Relaxed structures from a DFT study of these cases:
- tricarbonyl(1,3-cyclohexadiene)ruthenium adsorbed on a full inhibitor layer of butylphosphonic acid (bound by BuPO3H2 + OH* → PC4H10O3* + H2O; 3.4 per nm²) on amorphous SiO2 with 4.1 OH per nm²
- the reaction [C4H10O3P]* + Ru(chd)(CO)3 → [C4H10O3P]Ru(chd)(CO)2* + CO (Ru(chd)(CO)3 = tricarbonyl(1,3-cyclohexadiene)ruthenium) at a full inhibitor layer of butylphosphonic acid (bound by BuPO3H2 + OH* → PC4H10O3* + H2O; 3.4 per nm²) on amorphous SiO2 with 4.1 OH per nm²
- the reaction Ru(chd)(CO)3 → Ru(chd)(CO)2* + CO (Ru(chd)(CO)3 = tricarbonyl(1,3-cyclohexadiene)ruthenium) at a full inhibitor layer of butylphosphonic acid (bound by BuPO3H2 + OH* → PC4H10O3* + H2O; 3.4 per nm²) on amorphous SiO2 with 4.1 OH per nm²
- the reaction O-H* + Ru(chd)(CO)3 → O-Ru(CO)3(chd·H)* (Ru(chd)(CO)3 = tricarbonyl(1,3-cyclohexadiene)ruthenium) at a full inhibitor layer of butylphosphonic acid (bound by BuPO3H2 + OH* → PC4H10O3* + H2O; 3.4 per nm²) on amorphous SiO2 with 4.1 OH per nm²
- tricarbonyl(1,3-cyclohexadiene)ruthenium adsorbed on a full inhibitor layer of butylphosphonic acid (bound by BuPO3H2 + OH* → PC4H10O3* + H2O; 3.4 per nm²), less one molecule per cell, on amorphous SiO2 with 4.1 OH per nm²
- the reaction Ru(chd)(CO)3 → Ru(chd)(CO)2* + CO (Ru(chd)(CO)3 = tricarbonyl(1,3-cyclohexadiene)ruthenium) at a full inhibitor layer of butylphosphonic acid (bound by BuPO3H2 + OH* → PC4H10O3* + H2O; 3.4 per nm²), less one molecule per cell, on amorphous SiO2 with 4.1 OH per nm²
- the reaction O-H* + Ru(chd)(CO)3 → O-Ru(CO)3(chd·H)* (Ru(chd)(CO)3 = tricarbonyl(1,3-cyclohexadiene)ruthenium) at a full inhibitor layer of butylphosphonic acid (bound by BuPO3H2 + OH* → PC4H10O3* + H2O; 3.4 per nm²), less one molecule per cell, on amorphous SiO2 with 4.1 OH per nm²
- the reaction [C4H10O3P]* + Ru(chd)(CO)3 → [C4H10O3P]Ru(chd)(CO)2* + CO (Ru(chd)(CO)3 = tricarbonyl(1,3-cyclohexadiene)ruthenium) at a full inhibitor layer of butylphosphonic acid (bound by BuPO3H2 + OH* → PC4H10O3* + H2O; 3.4 per nm²), less one molecule per cell, on amorphous SiO2 with 4.1 OH per nm²

They can include metastable forms and reference structures, such as a clean host or a free molecule. Learned potentials proposed many of the starting structures, and made any amorphous part.

A slab (C29H65O73P5RuSi29), relaxed in r2SCAN+rVV10 with the first 34 atoms held:
202
Lattice="12.0481 0 0 -0.1842 12.0409 0 0 0 32.5" pbc="T T F"
H 6.495 8.504 6
H 1.397 2.37 6.221
H 5.891 4.253 6.189
H 11.44 11.547 6.236
O 0.269 11.591 6.618
O 0.771 2.226 6.933
O 8.161 3.645 7.092
H 10.633 4.226 7.212
Si 6.606 3.958 7.436
Si 6.571 8.685 7.449
Si 0.771 0.764 7.654
O 7.192 10.182 7.744
H 2.94 4.14 7.884
Si 9.444 3.98 8.027
O 5.941 2.668 8.148
O 7.549 7.546 8.092
O 5.076 8.57 8.086
O 2.237 0.405 8.21
O 6.488 5.182 8.481
O 9.145 0.083 8.704
O 11.695 0.874 8.784
O 9.067 5.368 8.81
O 3.884 10.753 8.875
O 9.703 2.679 8.951
Si 7.654 6.183 8.968
Si 7.948 10.878 9.001
Si 3.326 0.06 9.347
Si 10.2 1.178 9.301
Si 4.285 9.267 9.312
O 8.806 9.659 9.647
O 2.968 8.441 9.835
O 6.863 11.426 10.101
O 5.329 9.28 10.562
O 2.308 11.819 10.685
Si 2.997 4.303 9.329
O 2.998 5.897 9.469
O 4.471 1.165 9.662
Si 5.351 2.523 9.66
O 4.364 3.748 9.986
O 1.782 3.609 10.148
O 7.306 6.469 10.512
Si 2.847 7.027 10.581
O 6.511 2.657 10.8
O 10.309 1.09 10.902
Si 9.19 9.485 11.218
O 1.402 6.809 11.291
O 11.714 3.255 11.537
O 10.666 10.043 11.474
O 4.131 7.038 11.582
Si 1.279 3.317 11.664
O 9.016 7.972 11.744
Si 7.094 11.481 11.716
O 9.022 3.17 11.781
Si 10.435 2.352 11.925
Si 4.989 8.387 11.918
Si 7.582 2.452 11.997
Si 7.689 7.059 11.957
Si 1.999 0.313 12.122
O 7.891 0.877 12.064
O 8.171 10.365 12.102
O 1.985 1.945 12.206
O 0.298 11.884 12.292
O 6.424 7.932 12.528
O 1.648 4.582 12.641
Si 1.122 6.12 12.736
Si 11.432 10.653 12.755
O 5.87 11.275 12.765
O 4.001 9.252 12.868
O 8.074 5.863 12.962
O 0.326 9.42 13.216
O 11.629 6.157 13.284
O 2.711 11.607 13.255
O 10.722 1.803 13.396
O 7.028 2.831 13.492
H 5.607 4.371 13.485
O 5.316 5.271 13.712
O 1.861 7.16 13.76
Si 3.341 10.273 13.94
O 10.428 11.259 13.884
Si 1.096 8.508 14.302
Si 5.889 11.357 14.407
Si 10.256 0.703 14.479
Si 8.484 5.571 14.496
H 4.217 7.385 14.638
O 8.697 1.009 14.743
O 9.202 4.15 14.682
Si 7.362 1.911 14.836
Si 11.222 6.544 14.822
O 6.151 0.835 14.893
O 9.602 6.722 14.937
O 2.268 9.466 14.863
O 4.505 10.74 14.946
O 7.103 10.45 14.985
P 5.555 5.572 15.253
O -0.09 7.941 15.265
O 7.137 5.749 15.407
C 4.824 7.185 15.523
H 9.516 4.028 15.63
H 5.628 7.924 15.555
H 8.727 8.059 15.706
O 11.117 1.042 15.802
O 11.784 5.389 15.808
H 1.255 11.699 15.855
O 4.998 4.528 16.128
O 7.315 2.795 16.18
O 7.942 8.431 16.151
P 7.862 9.994 16.303
H 0.043 10.519 16.378
O 9.195 10.639 16.389
H 3.118 6.532 16.668
C 0.677 11.346 16.716
C 3.938 7.251 16.775
H 3.485 8.248 16.798
H 4.914 3.157 17.012
H 3.395 11.867 17.1
P 11.784 0.615 17.173
O 10.013 4.25 17.174
P 11.305 4.98 17.294
O 5.223 2.369 17.527
H 5.861 9.691 17.515
H 9.859 11.465 17.524
H 1.985 9.911 17.636
P 6.788 2.426 17.665
H 10.478 7.168 17.668
C 6.807 10.205 17.711
O 0.407 1.753 17.833
C 1.617 10.921 17.849
H 6.61 11.278 17.823
H 0.4 3.179 17.868
O 0.438 4.218 17.916
H 6.991 4.754 17.994
H 0.158 7.039 17.974
C 2.802 11.866 18.022
O 10.659 0.011 18.062
H 5.077 5.992 18.094
C 4.649 6.997 18.099
H 2.626 0.846 18.155
O 7.34 1.155 18.162
C 11.241 6.551 18.157
H 5.489 7.692 18.208
C 7.224 3.878 18.607
H 8.31 3.861 18.721
H 7.768 8.603 18.814
H 1.057 10.848 18.789
C 7.506 9.658 18.966
H 8.448 10.198 19.112
H 4.039 10.444 19.088
H 2.892 6.397 19.211
C 3.681 11.471 19.196
H 4.737 0.083 19.272
C 3.699 7.133 19.281
H 3.245 8.127 19.314
C 10.973 6.481 19.66
H 5.426 3.948 19.806
H 9.979 6.058 19.843
H 10.337 8.53 19.822
H 8.799 1.386 19.852
H 10.242 3.485 19.898
C 6.511 3.948 19.957
H 11.697 5.807 20.13
H 6.699 6.081 20.136
H 0.008 8.29 20.064
H 5.696 9.3 20.075
H 3.13 11.528 20.139
H 4.214 6.971 20.23
C 6.664 9.787 20.23
C 11.071 7.866 20.295
H 1.093 1.28 20.428
C 9.721 1.432 20.421
C 10.529 2.592 20.441
H 6.452 10.844 20.415
H 6.743 3.056 20.548
H 11.673 11.405 20.498
C 6.916 5.191 20.742
H 8.002 5.179 20.893
C 11.626 0.017 21.35
C 10.159 0.382 21.29
C 0.461 1.274 21.324
C 11.661 2.53 21.315
H 7.534 8.096 21.271
C 7.358 9.163 21.432
H 9.286 11.592 21.413
H 0.157 3.458 21.465
H 8.33 9.627 21.616
C 10.857 7.843 21.8
H 5.126 5.316 21.959
C 6.212 5.288 22.087
H 9.874 7.446 22.055
H 1.132 1.294 22.185
H 10.935 8.846 22.225
H 11.601 7.213 22.293
H 6.762 9.272 22.339
H 11.633 11.472 22.252
Ru 9.781 2.221 22.474
H 6.511 6.183 22.634
H 6.446 4.424 22.712
C 7.975 1.746 22.878
C 9.561 4.042 23.006
O 6.897 1.413 23.091
O 9.445 5.136 23.336
C 10.644 1.567 24.045
O 11.215 1.129 24.936

A slab (C29H65O73P5RuSi29), relaxed in r2SCAN+rVV10 with the first 34 atoms held:
202
Lattice="12.0481 0 0 -0.1842 12.0409 0 0 0 32.5" pbc="T T F"
H 6.495 8.504 6
H 1.397 2.37 6.221
H 5.891 4.253 6.189
H 11.44 11.547 6.236
O 0.269 11.591 6.618
O 0.771 2.226 6.933
O 8.161 3.645 7.092
H 10.633 4.226 7.212
Si 6.606 3.958 7.436
Si 6.571 8.685 7.449
Si 0.771 0.764 7.654
O 7.192 10.182 7.744
H 2.94 4.14 7.884
Si 9.444 3.98 8.027
O 5.941 2.668 8.148
O 7.549 7.546 8.092
O 5.076 8.57 8.086
O 2.237 0.405 8.21
O 6.488 5.182 8.481
O 9.145 0.083 8.704
O 11.695 0.874 8.784
O 9.067 5.368 8.81
O 3.884 10.753 8.875
O 9.703 2.679 8.951
Si 7.654 6.183 8.968
Si 7.948 10.878 9.001
Si 3.326 0.06 9.347
Si 10.2 1.178 9.301
Si 4.285 9.267 9.312
O 8.806 9.659 9.647
O 2.968 8.441 9.835
O 6.863 11.426 10.101
O 5.329 9.28 10.562
O 2.308 11.819 10.685
Si 2.999 4.302 9.33
O 2.996 5.896 9.472
O 4.471 1.165 9.661
Si 5.353 2.522 9.662
O 4.367 3.748 9.986
O 1.786 3.606 10.149
O 7.305 6.467 10.513
Si 2.843 7.028 10.583
O 6.512 2.65 10.804
O 10.311 1.089 10.903
Si 9.188 9.484 11.218
O 1.398 6.81 11.293
O 11.712 3.258 11.531
O 10.662 10.044 11.477
O 4.128 7.038 11.583
Si 1.276 3.317 11.663
O 9.016 7.97 11.74
Si 7.094 11.48 11.714
O 9.023 3.166 11.789
Si 10.438 2.35 11.927
Si 4.989 8.386 11.917
Si 7.583 2.445 12.003
Si 7.689 7.06 11.956
Si 1.996 0.311 12.122
O 7.899 0.871 12.068
O 8.165 10.359 12.102
O 1.977 1.943 12.206
O 0.299 11.872 12.296
O 6.423 7.93 12.527
O 1.642 4.582 12.641
Si 1.117 6.119 12.739
Si 11.428 10.646 12.762
O 5.862 11.282 12.754
O 4.002 9.252 12.867
O 8.077 5.87 12.965
O 0.31 9.406 13.227
O 11.626 6.158 13.294
O 2.712 11.609 13.253
O 10.742 1.803 13.397
O 7.029 2.817 13.499
H 5.612 4.356 13.498
O 5.315 5.255 13.719
O 1.862 7.157 13.76
Si 3.341 10.275 13.937
O 10.429 11.255 13.894
Si 1.095 8.501 14.309
Si 5.895 11.345 14.396
Si 10.282 0.707 14.487
Si 8.481 5.585 14.502
H 4.213 7.375 14.621
O 9.188 4.158 14.682
O 8.727 1.02 14.759
Si 7.38 1.905 14.845
Si 11.22 6.537 14.837
O 6.185 0.812 14.908
O 2.266 9.469 14.857
O 7.106 10.408 14.941
O 4.505 10.747 14.941
O 9.6 6.729 14.959
P 5.552 5.566 15.258
O -0.079 7.927 15.284
O 7.13 5.781 15.406
C 4.766 7.154 15.536
H 9.502 4.026 15.63
H 5.541 7.914 15.657
O 11.166 1.021 15.802
O 11.781 5.367 15.81
H 8.661 8.06 15.82
O 5.025 4.511 16.138
H -0.126 10.582 16.148
H 1.334 11.571 16.086
O 7.33 2.795 16.184
O 7.877 8.436 16.262
P 7.787 10.007 16.323
O 9.115 10.651 16.456
H 3.094 6.295 16.593
C 3.8 7.121 16.73
H 3.217 8.048 16.714
C 0.549 11.2 16.752
H 4.93 3.139 17.014
P 11.772 0.567 17.2
O 10.004 4.206 17.157
H 3.188 10.429 17.245
P 11.299 4.929 17.287
H 5.685 9.781 17.364
O 5.244 2.352 17.528
H 10.601 7.171 17.567
H 1.013 9.305 17.645
C 6.611 10.311 17.614
H 6.41 11.389 17.61
H 9.773 11.525 17.559
P 6.807 2.433 17.671
O 0.462 1.674 17.844
H 0.399 3.112 17.861
O 0.426 4.152 17.9
C 1.147 10.362 17.9
H 2.828 0.75 17.963
H 7.003 4.769 17.983
O 10.59 0.07 18.077
H 5.15 6.128 18.083
C 4.471 6.985 18.092
O 7.376 1.175 18.181
C 11.224 6.492 18.163
H 0.191 6.906 18.15
C 2.628 10.623 18.166
H 5.087 7.871 18.286
C 7.214 3.898 18.61
C 2.945 12.021 18.673
H 4.199 0.101 18.847
H 8.295 3.876 18.76
H 0.571 10.519 18.819
H 2.975 9.883 18.897
H 7.331 8.824 19.018
C 7.139 9.904 18.994
H 2.888 5.877 19.07
C 3.451 6.804 19.207
H 2.734 7.631 19.223
H 8.097 10.404 19.175
H 2.607 0.181 19.612
H 9.669 6.018 19.577
C 10.68 6.441 19.588
H 10.058 8.499 19.565
H 5.376 4.012 19.74
H 8.869 1.486 19.809
C 6.453 3.974 19.934
H 5.175 9.867 19.871
H 10.102 3.702 20.052
C 6.163 10.284 20.102
H 6.048 11.372 20.107
H 11.299 5.777 20.2
H 6.714 6.097 20.169
H 3.932 6.766 20.186
C 10.64 7.833 20.214
H 11.657 8.243 20.237
C 9.754 1.583 20.426
H 6.63 3.063 20.517
H -0.158 11.792 20.481
H 1.128 1.76 20.633
C 10.445 2.809 20.559
C 6.869 5.185 20.761
H 7.944 5.125 20.961
C 10.248 0.527 21.255
H 9.457 11.666 21.288
C 11.74 0.302 21.369
C 0.447 1.634 21.483
C 11.529 2.8 21.498
H 6.704 8.704 21.486
C 6.621 9.794 21.467
H 9.027 7.441 21.61
C 10.05 7.826 21.616
H 11.972 3.764 21.733
H 7.601 10.204 21.724
H 5.035 5.358 21.905
H 10.025 8.829 22.043
C 6.111 5.278 22.077
H 11.765 11.703 22.229
H 10.632 7.191 22.287
H 5.924 10.093 22.251
H 1.059 1.657 22.386
Ru 9.633 2.25 22.522
H 6.28 4.386 22.684
H 6.427 6.141 22.664
C 7.836 1.642 22.764
O 6.765 1.241 22.871
C 9.295 4.014 23.169
O 9.144 5.081 23.565
C 10.438 1.532 24.095
O 10.978 1.059 24.987

A slab (C29H65O73P5RuSi29), relaxed in r2SCAN+rVV10 with the first 34 atoms held:
202
Lattice="12.0481 0 0 -0.1842 12.0409 0 0 0 32.5" pbc="T T F"
H 6.495 8.504 6
H 1.397 2.37 6.221
H 5.891 4.253 6.189
H 11.44 11.547 6.236
O 0.269 11.591 6.618
O 0.771 2.226 6.933
O 8.161 3.645 7.092
H 10.633 4.226 7.212
Si 6.606 3.958 7.436
Si 6.571 8.685 7.449
Si 0.771 0.764 7.654
O 7.192 10.182 7.744
H 2.94 4.14 7.884
Si 9.444 3.98 8.027
O 5.941 2.668 8.148
O 7.549 7.546 8.092
O 5.076 8.57 8.086
O 2.237 0.405 8.21
O 6.488 5.182 8.481
O 9.145 0.083 8.704
O 11.695 0.874 8.784
O 9.067 5.368 8.81
O 3.884 10.753 8.875
O 9.703 2.679 8.951
Si 7.654 6.183 8.968
Si 7.948 10.878 9.001
Si 3.326 0.06 9.347
Si 10.2 1.178 9.301
Si 4.285 9.267 9.312
O 8.806 9.659 9.647
O 2.968 8.441 9.835
O 6.863 11.426 10.101
O 5.329 9.28 10.562
O 2.308 11.819 10.685
Si 2.987 4.303 9.333
O 2.988 5.897 9.482
O 4.472 1.165 9.663
Si 5.347 2.527 9.658
O 4.357 3.747 9.984
O 1.775 3.61 10.158
O 7.304 6.474 10.512
Si 2.846 7.031 10.592
O 6.514 2.677 10.79
O 10.322 1.086 10.9
Si 9.2 9.486 11.215
O 1.412 6.819 11.322
O 10.69 10.011 11.451
O 11.721 3.248 11.577
O 4.131 7.044 11.593
Si 1.285 3.317 11.679
O 9.014 7.977 11.744
Si 7.102 11.486 11.714
O 9.039 3.164 11.778
Si 10.445 2.331 11.944
Si 4.986 8.397 11.925
O 7.901 0.885 12.023
Si 7.594 2.457 11.972
Si 7.682 7.074 11.954
Si 2.006 0.313 12.123
O 8.191 10.379 12.1
O 1.993 1.943 12.213
O 0.31 11.865 12.279
O 6.42 7.943 12.53
O 1.667 4.582 12.654
Si 11.47 10.612 12.728
Si 1.149 6.121 12.767
O 5.885 11.304 12.778
O 4.01 9.259 12.889
O 8.05 5.891 12.974
O 0.38 9.387 13.181
O 11.662 6.16 13.329
O 2.718 11.613 13.257
O 10.728 1.739 13.4
O 7.039 2.806 13.48
H 5.705 4.217 13.674
O 1.895 7.154 13.797
O 5.32 5.073 13.937
O 10.468 11.188 13.865
Si 3.347 10.288 13.954
Si 1.124 8.509 14.315
Si 5.898 11.364 14.422
Si 10.257 0.612 14.464
O 9.301 4.162 14.52
Si 8.541 5.566 14.474
O 8.686 0.911 14.65
Si 7.409 1.871 14.796
H 4.28 7.218 14.769
O 6.17 0.84 14.946
Si 11.254 6.562 14.863
O 2.273 9.489 14.888
O 9.633 6.721 14.962
O 7.087 10.42 14.978
O 4.504 10.771 14.958
O -0.07 7.969 15.284
H 9.669 3.923 15.434
P 5.66 5.444 15.441
O 7.242 5.694 15.464
C 4.868 7.04 15.673
H 5.648 7.805 15.723
O 11.062 0.984 15.807
H 8.742 8.082 15.753
O 11.837 5.446 15.88
O 7.53 2.796 16.114
H 0.762 11.128 16.074
O 7.987 8.476 16.227
P 7.933 10.055 16.28
O 9.247 10.717 16.286
O 5.245 4.423 16.423
O 10.212 3.807 16.874
H 3.25 6.242 16.856
C 3.964 7.07 16.912
H 3.379 7.997 16.885
H 11.429 10.408 16.902
C 0.219 11.098 17.025
H 2.99 11.196 17.126
P 11.728 0.682 17.196
P 11.322 4.739 17.226
H 5.312 2.929 17.327
O 0.737 1.697 17.48
H 5.965 9.795 17.581
P 7.332 2.457 17.663
H 0.596 3.033 17.671
H 10.22 6.786 17.711
C 6.907 10.339 17.708
O 5.784 2.194 17.792
O 0.516 4.092 17.85
H 6.686 11.409 17.753
H 7.578 4.809 17.89
H 1.329 9.58 18.039
H 9.67 0.9 18.106
O 8.106 1.264 18.08
C 1.175 10.662 18.139
C 2.53 11.362 18.107
H 2.573 0.399 18.198
H 5.437 6.164 18.192
C 4.722 6.99 18.234
O 10.627 0.645 18.29
C 10.814 6.08 18.305
H 0.622 7.205 18.342
H 5.312 7.904 18.373
C 7.723 3.957 18.559
H 8.787 3.89 18.785
H 7.925 8.839 18.884
H 10.123 5.639 19.028
C 7.661 9.9 18.97
H 8.602 10.456 19.024
C 11.941 6.793 19.051
H 3.666 9.795 19.095
H 0.7 10.804 19.117
C 3.465 10.866 19.197
H 4.421 11.39 19.159
H 3.271 5.822 19.338
H 11.002 8.714 19.329
H 1.988 2.832 19.431
C 3.787 6.783 19.416
H 3.02 7.561 19.456
H 5.839 4.178 19.587
H 0.436 6.059 19.654
C 6.901 4.112 19.839
H 4.287 1.836 19.972
H 7.113 6.242 20.037
C 11.4 7.902 19.95
H 0.627 0.884 20.168
H 5.922 9.575 20.2
H 3.037 11.026 20.191
C 6.874 10.115 20.256
C 2.255 2.36 20.368
H 4.323 6.803 20.366
H 1.263 8.841 20.389
H 6.625 11.177 20.351
H 7.014 3.219 20.465
H 10.548 7.511 20.518
C 7.306 5.345 20.64
C 3.722 2.4 20.723
H 4.072 3.431 20.65
O 10.614 3.856 20.657
C 1.443 1.257 20.775
H 8.384 5.321 20.827
C 0.397 8.44 20.918
C 11.552 3.516 21.228
H 7.901 8.585 21.396
H -0.013 9.24 21.538
C 7.661 9.649 21.473
H 0.755 7.65 21.582
H 8.603 10.195 21.561
H 5.476 5.414 21.81
C 6.558 5.432 21.964
C 1.655 0.804 22.1
H 4.583 0.936 22.084
C 3.972 1.847 22.132
Ru 1.046 2.905 22.169
C 1.985 4.549 22.403
H 7.099 9.797 22.397
H 1.028 0.041 22.545
O 2.607 5.509 22.495
H 6.801 6.347 22.506
H 6.813 4.586 22.607
H 4.536 2.563 22.734
C 2.665 1.523 22.825
C 0.115 2.814 23.838
H 2.742 1.302 23.886
O 11.639 2.747 24.854

A slab (C20H57O70P5Si29), relaxed in r2SCAN+rVV10 with the first 34 atoms held:
181
Lattice="12.0481 0 0 -0.1842 12.0409 0 0 0 30" pbc="T T F"
H 6.495 8.504 6
H 1.397 2.37 6.221
H 5.891 4.253 6.189
H 11.44 11.547 6.236
O 0.269 11.591 6.618
O 0.771 2.226 6.933
O 8.161 3.645 7.092
H 10.633 4.226 7.212
Si 6.606 3.958 7.436
Si 6.571 8.685 7.449
Si 0.771 0.764 7.654
O 7.192 10.182 7.744
H 2.94 4.14 7.884
Si 9.444 3.98 8.027
O 5.941 2.668 8.148
O 7.549 7.546 8.092
O 5.076 8.57 8.086
O 2.237 0.405 8.21
O 6.488 5.182 8.481
O 9.145 0.083 8.704
O 11.695 0.874 8.784
O 9.067 5.368 8.81
O 3.884 10.753 8.875
O 9.703 2.679 8.951
Si 7.654 6.183 8.968
Si 7.948 10.878 9.001
Si 3.326 0.06 9.346
Si 10.2 1.178 9.301
Si 4.285 9.267 9.312
O 8.806 9.659 9.647
O 2.968 8.441 9.835
O 6.863 11.426 10.101
O 5.329 9.28 10.562
O 2.308 11.819 10.685
Si 2.987 4.303 9.333
O 2.983 5.897 9.484
O 4.471 1.165 9.663
Si 5.347 2.527 9.658
O 4.358 3.749 9.983
O 1.776 3.607 10.157
O 7.306 6.472 10.513
Si 2.843 7.032 10.594
O 6.515 2.675 10.788
O 10.322 1.087 10.9
Si 9.198 9.487 11.215
O 1.409 6.82 11.327
O 10.687 10.015 11.455
O 11.721 3.251 11.574
O 4.13 7.043 11.593
Si 1.286 3.318 11.679
O 9.014 7.977 11.744
Si 7.101 11.486 11.714
O 9.039 3.166 11.777
Si 10.446 2.334 11.942
Si 4.986 8.396 11.924
O 7.9 0.885 12.029
Si 7.594 2.457 11.971
Si 7.684 7.074 11.955
Si 2.006 0.312 12.123
O 8.187 10.377 12.101
O 1.992 1.943 12.213
O 0.311 11.863 12.282
O 6.42 7.941 12.53
O 1.67 4.582 12.653
Si 11.464 10.616 12.733
Si 1.15 6.12 12.772
O 5.879 11.305 12.771
O 4.009 9.259 12.888
O 8.055 5.893 12.978
O 0.367 9.387 13.192
O 11.667 6.148 13.346
O 2.72 11.614 13.256
O 10.729 1.747 13.399
O 7.036 2.812 13.476
H 5.711 4.226 13.669
O 1.896 7.158 13.798
O 5.325 5.083 13.926
O 10.462 11.199 13.867
Si 3.347 10.288 13.954
Si 1.121 8.511 14.32
Si 5.897 11.366 14.415
Si 10.26 0.625 14.469
O 9.291 4.16 14.533
Si 8.54 5.568 14.48
O 8.691 0.931 14.663
H 4.276 7.23 14.748
Si 7.403 1.879 14.794
O 6.168 0.842 14.934
Si 11.257 6.557 14.879
O 2.271 9.493 14.887
O 9.636 6.718 14.97
O 7.092 10.428 14.966
O 4.506 10.769 14.956
O -0.066 7.966 15.294
H 9.658 3.922 15.448
P 5.655 5.46 15.43
O 7.238 5.702 15.465
C 4.87 7.062 15.65
H 5.652 7.825 15.685
H 8.752 8.089 15.743
O 11.076 0.998 15.806
O 11.83 5.449 15.91
O 7.495 2.805 16.115
H 0.75 11.14 16.091
O 7.992 8.482 16.211
P 7.935 10.061 16.269
O 9.247 10.726 16.283
O 5.227 4.449 16.416
H 3.255 6.282 16.848
O 10.203 3.802 16.891
C 3.974 7.107 16.894
H 3.395 8.037 16.862
H 11.423 10.418 16.926
C 0.209 11.114 17.044
H 2.972 11.21 17.116
P 11.714 0.695 17.211
P 11.315 4.73 17.25
H 5.256 2.934 17.312
O 0.719 1.705 17.518
H 5.963 9.795 17.563
P 7.273 2.452 17.656
H 0.595 3.026 17.725
C 6.905 10.336 17.695
H 6.687 11.406 17.746
O 5.724 2.198 17.774
H 10.135 6.73 17.767
O 0.503 4.093 17.887
H 7.5 4.802 17.904
H 9.635 0.894 18.074
O 8.043 1.257 18.074
H 1.315 9.61 18.084
C 2.527 11.385 18.102
H 2.578 0.422 18.191
H 5.44 6.197 18.178
C 4.738 7.034 18.212
C 1.168 10.695 18.16
O 10.587 0.653 18.277
C 10.789 6.059 18.338
H 0.556 7.247 18.288
H 5.34 7.94 18.337
C 7.665 3.946 18.562
H 8.736 3.886 18.759
H 7.92 8.829 18.865
C 11.913 6.83 19.03
C 7.656 9.89 18.955
H 8.599 10.444 19.011
H 10.15 5.591 19.093
H 3.688 9.821 19.064
H 0.703 10.867 19.137
H 4.424 11.425 19.144
C 3.475 10.888 19.18
H 3.283 5.897 19.339
H 10.976 8.754 19.299
C 3.803 6.857 19.399
H 3.042 7.641 19.423
H 5.802 4.152 19.639
H 0.45 6.125 19.628
C 6.872 4.087 19.861
C 11.37 7.943 19.923
H 7.125 6.214 20.04
H 5.918 9.564 20.185
C 6.87 10.102 20.241
H 3.052 11.031 20.179
H 4.344 6.894 20.347
H 6.621 11.164 20.338
H 1.239 8.865 20.365
H 7.005 3.193 20.479
H 10.514 7.558 20.491
C 7.3 5.32 20.651
H 8.381 5.279 20.831
C 0.365 8.48 20.893
H 7.9 8.572 21.379
H -0.037 9.291 21.502
C 7.657 9.636 21.458
H 8.599 10.183 21.545
H 0.709 7.691 21.566
H 5.486 5.443 21.831
C 6.568 5.441 21.98
H 7.096 9.783 22.382
H 6.835 6.359 22.505
H 6.806 4.599 22.634
